Relaxed structures: Fd-3m ZrMo2(100) on Fm-3m ThN(100)

1 cell of ZrMo2(100) on 2 of ThN(100), with [01-1] along [001]; the film is strained by −3.8% and −3.8% in the plane and +3.7% along its normal. The learned potential PET-MAD placed the film on the substrate, for up to three pairs of terminations. DFT then relaxed up to 6 Å on each side of the interface, with the rest of the substrate held and the rest of the film rigid, and the same atoms of each slab alone.

The interface (14 Mo, 10 N, 10 Th and 7 Zr atoms), relaxed in r2SCAN+rVV10:
41
Lattice="3.649 3.649 0 -3.649 3.649 0 0 0 38.4" pbc="T T F"
N -1.819 1.828 6.942
Th 0.003 3.646 6.874
N -1.819 5.477 6.942
Th 0.003 7.295 6.874
N -3.646 3.65 9.252
N 0.003 3.65 9.252
Th -1.822 1.822 9.393
Th -1.822 5.471 9.393
Th 0 0 11.897
N -1.825 1.825 11.897
N 1.825 1.825 11.897
Th 0 3.649 11.897
Th 1.827 5.468 14.45
Th 1.823 1.83 14.45
N 0.038 3.646 14.463
N 3.612 3.652 14.462
N -1.691 1.759 16.961
N 1.696 1.889 16.961
Th -3.554 3.583 17.01
Th -0.091 3.714 17.011
Mo 1.372 2.448 19.02
Mo 2.284 4.849 19.02
Zr 0.005 5.474 20.253
Mo 0.878 0.896 21.01
Mo -0.867 2.752 21.01
Zr 1.83 3.648 22.088
Mo -2.739 2.755 23.05
Mo -0.898 4.542 23.051
Zr 0.006 1.824 24.012
Mo 0.919 4.561 25.028
Mo -0.907 6.385 25.027
Zr -1.819 3.649 26.011
Mo -0.907 0.908 26.983
Mo 0.921 2.739 26.985
Zr 0.01 5.475 27.967
Mo -0.904 2.738 28.925
Mo -2.725 4.561 28.927
Zr 1.833 3.648 29.883
Mo -0.856 4.611 30.886
Mo 0.882 6.344 30.874
Zr 0.003 1.83 31.658

The strained slab of Fd-3m ZrMo2(100) alone (14 Mo and 7 Zr atoms), relaxed in r2SCAN+rVV10:
21
Lattice="3.649 3.649 0 -3.649 3.649 0 0 0 25.6" pbc="T T F"
Mo 2.603 4.424 6.516
Mo 1.054 2.868 6.57
Zr 0.009 5.475 7.446
Mo -0.922 2.746 8.375
Mo -2.719 4.543 8.375
Zr 1.83 3.646 9.412
Mo -2.731 2.734 10.375
Mo -0.904 4.561 10.378
Zr 0.006 1.822 11.37
Mo 0.919 4.559 12.369
Mo -0.907 6.383 12.369
Zr -1.819 3.647 13.352
Mo 0.921 2.737 14.327
Mo 2.741 4.555 14.325
Zr 0.009 5.473 15.309
Mo -0.904 2.736 16.267
Mo -2.725 4.559 16.269
Zr 1.833 3.646 17.225
Mo -0.857 4.609 18.227
Mo 0.881 6.342 18.216
Zr 0.003 1.828 19

The interface (14 Mo, 10 N, 10 Th and 7 Zr atoms), relaxed in r2SCAN+rVV10:
41
Lattice="3.649 3.649 0 -3.649 3.649 0 0 0 38.4" pbc="T T F"
N -1.819 1.828 6.925
Th 0.003 3.646 6.856
N -1.819 5.477 6.925
Th 0.003 7.295 6.856
N -3.646 3.65 9.234
N 0.003 3.65 9.234
Th -1.822 1.822 9.375
Th -1.822 5.471 9.375
Th 0 0 11.879
N -1.825 1.825 11.879
N 1.825 1.825 11.879
Th 0 3.649 11.879
Th 1.825 1.825 14.42
Th 1.823 5.474 14.436
N -3.647 3.648 14.465
N 0.003 3.651 14.527
N -1.802 5.475 16.841
N -1.826 1.826 16.992
Th 3.645 3.649 16.994
Th -0.008 3.654 17.175
Zr 1.816 5.467 19.216
Mo 0.939 0.945 19.941
Mo 2.672 2.678 19.919
Zr -0.015 3.64 21.019
Mo 2.728 4.539 21.961
Mo 0.885 6.381 21.961
Zr 1.807 1.812 22.907
Mo -0.931 2.723 23.936
Mo 0.898 4.551 23.935
Zr 3.632 3.637 24.922
Mo 0.895 2.724 25.906
Mo -0.93 4.548 25.905
Zr 1.809 5.462 26.877
Mo 0.898 0.903 27.864
Mo 2.723 2.726 27.866
Zr -0.012 3.641 28.833
Mo 2.722 4.552 29.829
Mo 0.902 6.371 29.827
Zr 1.813 1.818 30.775
Mo -0.82 2.837 31.647
Mo 0.778 4.434 31.672

The strained slab of Fd-3m ZrMo2(100) alone (14 Mo and 7 Zr atoms), relaxed in r2SCAN+rVV10:
21
Lattice="3.649 3.649 0 -3.649 3.649 0 0 0 25.6" pbc="T T F"
Zr 1.808 5.463 6.548
Mo 0.926 0.935 7.301
Mo 2.675 2.683 7.303
Zr -0.017 3.639 8.342
Mo 2.723 4.547 9.292
Mo 0.889 6.381 9.292
Zr 1.807 1.816 10.25
Mo -0.935 2.723 11.265
Mo 0.898 4.556 11.267
Zr 3.63 3.639 12.248
Mo 0.894 2.726 13.233
Mo -0.932 4.551 13.232
Zr 1.807 5.465 14.204
Mo 0.896 0.905 15.191
Mo 2.721 2.728 15.193
Zr -0.014 3.643 16.16
Mo 2.72 4.554 17.156
Mo 0.901 6.373 17.154
Zr 1.811 1.821 18.102
Mo -0.822 2.839 18.974
Mo 0.776 4.436 18.999
